Relaxed structures from a DFT study of one Ar atom on free-standing pristine monolayer h-BN

They can include metastable forms, forms that only their symmetry keeps from distorting, and reference structures, such as a clean host or a free molecule. Many lattices were held, and may come from another functional. Learned potentials proposed many of the starting structures, and made any amorphous part.

A sheet (1 Ar, 36 B and 36 N atoms), relaxed in r2SCAN+rVV10:
73
Lattice="14.9898 0 0 -7.4949 12.9816 0 0 0 14" pbc="T T F"
N 1.249 0.72 5.308
N 3.747 0.72 5.318
N 6.246 0.72 5.324
N 8.744 0.72 5.322
N 11.242 0.72 5.317
N 13.741 0.72 5.307
B 0 1.441 5.312
B 2.498 1.441 5.316
B 4.997 1.441 5.322
B 7.495 1.441 5.324
B 9.993 1.441 5.322
B 12.492 1.441 5.315
N 0 2.884 5.321
N 2.498 2.884 5.322
N 4.997 2.884 5.325
N 7.495 2.884 5.326
N 9.993 2.884 5.325
N 12.492 2.884 5.323
B -1.249 3.605 5.324
B 1.249 3.605 5.323
B 3.747 3.605 5.324
B 6.246 3.605 5.326
B 8.744 3.605 5.327
B 11.242 3.605 5.326
N -1.249 5.047 5.328
N 1.249 5.047 5.325
N 3.747 5.047 5.326
N 6.246 5.047 5.326
N 8.744 5.048 5.328
N 11.242 5.047 5.329
B -2.498 5.769 5.329
B 0 5.769 5.327
B 2.498 5.769 5.325
B 4.997 5.769 5.325
B 7.495 5.769 5.326
B 9.993 5.769 5.328
N -2.498 7.211 5.329
N 0 7.211 5.327
N 2.498 7.211 5.325
N 4.997 7.211 5.323
N 7.495 7.211 5.323
N 9.993 7.211 5.327
B -3.748 7.932 5.326
B -1.249 7.932 5.327
B 1.249 7.932 5.325
B 3.747 7.932 5.322
B 6.246 7.932 5.319
B 8.744 7.932 5.321
N -3.748 9.375 5.323
N -1.249 9.375 5.325
N 1.249 9.375 5.324
N 3.748 9.375 5.32
N 6.246 9.375 5.311
N 8.744 9.375 5.312
B -4.997 10.096 5.315
B -2.498 10.096 5.323
B 0 10.096 5.324
B 2.498 10.096 5.321
B 4.997 10.096 5.313
B 7.495 10.096 5.301
N -4.997 11.538 5.309
N -2.498 11.538 5.321
N 0 11.538 5.323
N 2.498 11.538 5.319
N 4.997 11.538 5.307
N 7.495 11.538 5.281
B -6.246 12.259 5.298
B -3.748 12.259 5.316
B -1.249 12.259 5.323
B 1.249 12.259 5.322
B 3.748 12.259 5.314
B 6.246 12.259 5.297
Ar 7.503 11.629 8.719

A sheet (1 Ar, 36 B and 36 N atoms), relaxed in r2SCAN+rVV10:
73
Lattice="14.9898 0 0 -7.4949 12.9816 0 0 0 14" pbc="T T F"
N 8.729 9.386 5.346
B 7.48 10.107 5.348
N 7.48 11.55 5.345
B -6.261 12.271 5.349
N 1.234 0.732 5.354
N 3.732 0.732 5.365
N 6.23 0.732 5.373
N 8.729 0.732 5.373
N 11.227 0.732 5.365
N 13.725 0.732 5.355
B -0.015 1.453 5.355
B 2.483 1.453 5.361
B 4.981 1.453 5.37
B 7.48 1.453 5.374
B 9.978 1.453 5.37
B 12.476 1.453 5.361
N -0.015 2.895 5.359
N 2.483 2.895 5.363
N 4.981 2.895 5.371
N 7.48 2.895 5.375
N 9.978 2.896 5.371
N 12.476 2.895 5.365
B -1.264 3.617 5.364
B 1.234 3.617 5.362
B 3.732 3.617 5.368
B 6.23 3.617 5.374
B 8.729 3.617 5.374
B 11.227 3.617 5.369
N -1.264 5.059 5.368
N 1.234 5.059 5.366
N 3.732 5.059 5.37
N 6.23 5.059 5.374
N 8.729 5.059 5.374
N 11.227 5.059 5.372
B -2.514 5.78 5.37
B -0.015 5.78 5.368
B 2.483 5.78 5.369
B 4.981 5.78 5.371
B 7.48 5.78 5.372
B 9.978 5.78 5.372
N -2.514 7.223 5.371
N -0.015 7.223 5.372
N 2.483 7.223 5.371
N 4.981 7.223 5.369
N 7.479 7.223 5.366
N 9.978 7.223 5.366
B -3.763 7.944 5.367
B -1.265 7.944 5.372
B 1.234 7.944 5.372
B 3.732 7.944 5.37
B 6.23 7.944 5.365
B 8.729 7.944 5.359
N -3.763 9.386 5.365
N -1.265 9.386 5.373
N 1.234 9.386 5.373
N 3.732 9.386 5.368
N 6.23 9.386 5.359
B -5.012 10.107 5.353
B -2.514 10.107 5.37
B -0.015 10.107 5.374
B 2.483 10.107 5.371
B 4.981 10.107 5.362
N -5.012 11.55 5.352
N -2.514 11.55 5.37
N -0.015 11.55 5.374
N 2.483 11.55 5.369
N 4.981 11.55 5.359
B -3.763 12.271 5.362
B -1.265 12.271 5.373
B 1.234 12.271 5.372
B 3.732 12.271 5.365
B 6.231 12.271 5.352
Ar 8.661 10.669 8.655

A sheet (1 Ar, 36 B and 36 N atoms), relaxed in r2SCAN+rVV10:
73
Lattice="14.9898 0 0 -7.4949 12.9816 0 0 0 14" pbc="T T F"
Ar -1.203 2.317 5.331
N 3.747 0.704 8.645
N 6.245 0.704 8.644
N 8.744 0.704 8.645
B 4.996 1.425 8.645
B 7.494 1.425 8.644
B 9.993 1.425 8.649
N 4.996 2.867 8.646
N 7.495 2.867 8.644
B 3.747 3.588 8.649
B 6.245 3.588 8.645
B 8.744 3.588 8.646
N 3.747 5.031 8.649
N 6.245 5.031 8.644
N 8.744 5.031 8.645
B 4.996 5.752 8.646
B 7.494 5.752 8.643
B 9.993 5.752 8.646
N -2.499 7.194 8.647
N 2.498 7.194 8.649
N 4.996 7.194 8.645
N 7.494 7.194 8.641
N 9.993 7.194 8.642
B -3.748 7.916 8.643
B -1.25 7.916 8.647
B 1.249 7.916 8.649
B 3.747 7.916 8.646
B 6.245 7.916 8.642
B 8.744 7.916 8.641
N -3.748 9.358 8.641
N -1.25 9.358 8.644
N 1.249 9.358 8.646
N 3.747 9.358 8.646
N 6.245 9.358 8.642
N 8.744 9.358 8.64
B -4.997 10.079 8.641
B -2.499 10.079 8.642
B -0.001 10.079 8.645
B 2.498 10.079 8.646
B 4.996 10.079 8.644
B 7.494 10.079 8.642
N -4.997 11.522 8.642
N -2.499 11.522 8.641
N -0.001 11.522 8.644
N 2.498 11.522 8.647
N 4.996 11.522 8.647
N 7.494 11.522 8.645
B -6.246 12.243 8.646
B -3.748 12.243 8.643
B -1.25 12.243 8.643
B 1.249 12.243 8.645
B 3.747 12.243 8.648
N 1.248 0.704 8.652
N 11.242 0.704 8.652
N 13.74 0.704 8.661
B -0.001 1.425 8.662
B 2.498 1.425 8.651
B 12.491 1.425 8.661
N 0 2.867 8.669
N 2.498 2.867 8.653
N 9.993 2.867 8.651
N 12.491 2.867 8.666
B -1.25 3.588 8.666
B 1.248 3.588 8.66
B 11.242 3.588 8.656
N -1.25 5.031 8.658
N 1.249 5.031 8.656
N 11.242 5.031 8.651
B -2.499 5.752 8.652
B -0.001 5.752 8.655
B 2.498 5.752 8.651
N 0 7.194 8.65
B 6.245 12.243 8.651
